Relaxed crystal structures

Sc3AsSe3 (Pm-3m), relaxed in r2SCAN+rVV10:
{"group": "Pm-3m", "cell": {"a": 5.394}, "sites": [["Sc", "3c", 0, 0.5, 0.5], ["As", "1b", 0.5, 0.5, 0.5], ["Se", "3d", 0.5, 0, 0]]}

Y3SbSe3 (I4132), relaxed in r2SCAN+rVV10:
{"group": "I4_132", "cell": {"a": 11.8}, "sites": [["Y", "24g", 0.125, 0.1339, 0.3839], ["Sb", "8a", 0.125, 0.125, 0.125], ["Se", "24h", 0.125, 0.3693, 0.8807]]}

La3SbSe3 (R3c), relaxed in r2SCAN:
{"group": "R3c", "cell": {"a": 13.055, "c": 8.115}, "sites": [["La", "18b", -0.1687, 0.0427, 0.4167], ["Sb", "6a", 0, 0, 0.156], ["Se", "18b", -0.1158, 0.264, 0.618]]}

Nd3SbSe3 (R3c), relaxed in r2SCAN:
{"group": "R3c", "cell": {"a": 12.818, "c": 7.963}, "sites": [["Nd", "18b", -0.1683, 0.043, 0.4167], ["Sb", "6a", 0, 0, 0.1559], ["Se", "18b", -0.1162, 0.2633, 0.6181]]}

Pr3SbSe3 (R3c), relaxed in r2SCAN+rVV10:
{"group": "R3c", "cell": {"a": 12.835, "c": 7.99}, "sites": [["Pr", "18b", -0.1685, 0.0435, 0.4167], ["Sb", "6a", 0, 0, 0.1565], ["Se", "18b", -0.1156, 0.2656, 0.6168]]}

Pr3SbSe3 (R3c), relaxed in r2SCAN:
{"group": "R3c", "cell": {"a": 12.91, "c": 8.025}, "sites": [["Pr", "18b", -0.1682, 0.0432, 0.4167], ["Sb", "6a", 0, 0, 0.1562], ["Se", "18b", -0.116, 0.2642, 0.6176]]}

Pr3SbSe3 (I4132), relaxed in r2SCAN+rVV10:
{"group": "I4_132", "cell": {"a": 12.326}, "sites": [["Pr", "24g", 0.125, 0.1339, 0.3839], ["Sb", "8a", 0.125, 0.125, 0.125], ["Se", "24h", 0.125, 0.3673, 0.8827]]}

Pr3SbSe3 (C2), relaxed in r2SCAN+rVV10:
{"group": "C2", "cell": {"a": 12.799, "b": 9.126, "c": 9.1, "beta": 134.4}, "sites": [["Pr", "2a", 0, 0, 0], ["Pr", "2b", 0, 0.2554, 0.5], ["Pr", "4c", 0.1241, 0.63, 0.8735], ["Pr", "4c", 0.2435, 0.8811, 0.6177], ["Sb", "4c", 0.0777, 0.3016, 0.9088], ["Se", "4c", 0.0736, 0.9548, 0.7473], ["Se", "4c", 0.1755, 0.5542, 0.6007], ["Se", "4c", 0.1756, 0.7032, 0.2496]]}
